Relaxed point defects in Ta2V3C4 (C2/m)

Each is one defect in a periodic cell, named by the atoms that it adds and removes. Nearby atoms may have rearranged, and its site needn't be the most stable one. Unless it was free, the lattice is the bulk crystal's, which may come from another functional.

One interstitial S atom (C32STa16V24), relaxed in r2SCAN with the lattice free:
73
Lattice="3.5222 6.0583 -6.5047 -7.0445 0 13.0095 9.9553 0 -0.04" pbc="T T T"
V 13.446 6.055 -6.514
C 7.165 6.055 -5.865
V 10.713 6.055 -5.34
C 9.453 4.54 -4.617
C 4.474 6.055 -4.614
Ta 3.149 4.545 -3.975
Ta 8.117 6.055 -3.984
Ta 5.394 3.041 -2.553
Ta 10.336 4.545 -2.572
Ta 5.367 6.055 -2.562
C 8.926 3.095 -1.911
C 4.032 4.54 -1.929
C 9.011 6.055 -1.932
V 7.71 1.526 -1.18
V 2.787 3.029 -1.185
V 7.742 4.548 -1.22
V 2.772 6.055 -1.206
C 6.32 6.055 -0.681
C 1.376 1.509 -0.62
C 6.345 3.034 -0.63
C 1.392 4.53 -0.642
V 4.989 1.514 -0.011
V 0.004 3.026 -0.001
V 4.973 4.538 -0.031
V 0.039 6.055 -0.032
C 8.571 1.523 0.601
C 3.617 3.018 0.589
C 8.586 4.543 0.579
C 3.612 6.055 0.58
V 7.175 3.024 1.144
V 2.253 4.527 1.138
V 7.12 6.055 1.063
V 2.221 1.505 1.179
C 5.931 1.512 1.888
C 1.036 2.958 1.869
C 5.907 4.538 1.884
C 1.016 6.055 1.87
Ta -0.373 1.508 2.53
Ta 4.569 3.011 2.511
Ta -0.241 4.477 2.454
Ta 4.549 6.055 2.504
S -1.757 6.055 3.252
Ta 6.813 1.508 3.933
Ta 1.872 3.011 3.952
Ta 6.681 4.477 4.01
Ta 1.892 6.055 3.959
C 0.509 1.512 4.575
C 5.404 2.958 4.594
C 0.533 4.538 4.579
C 5.425 6.055 4.594
V 4.219 1.505 5.285
V -0.735 3.024 5.32
V 4.188 4.527 5.325
V -0.679 6.055 5.401
C -2.131 1.523 5.862
C 2.823 3.018 5.875
C -2.146 4.543 5.884
C 2.829 6.055 5.883
V 1.451 1.514 6.474
V -3.519 3.026 6.504
V 1.467 4.538 6.494
C 5.064 1.509 7.084
C 0.095 3.034 7.094
C 5.049 4.53 7.106
V -1.269 1.525 7.643
V 3.653 3.029 7.648
V -1.301 4.547 7.683
C 2.385 1.515 8.389
C -2.486 3.095 8.374
Ta -3.763 1.576 8.958
Ta 1.046 3.041 9.016
Ta 3.159 1.576 10.515
C -2.989 1.515 11.084
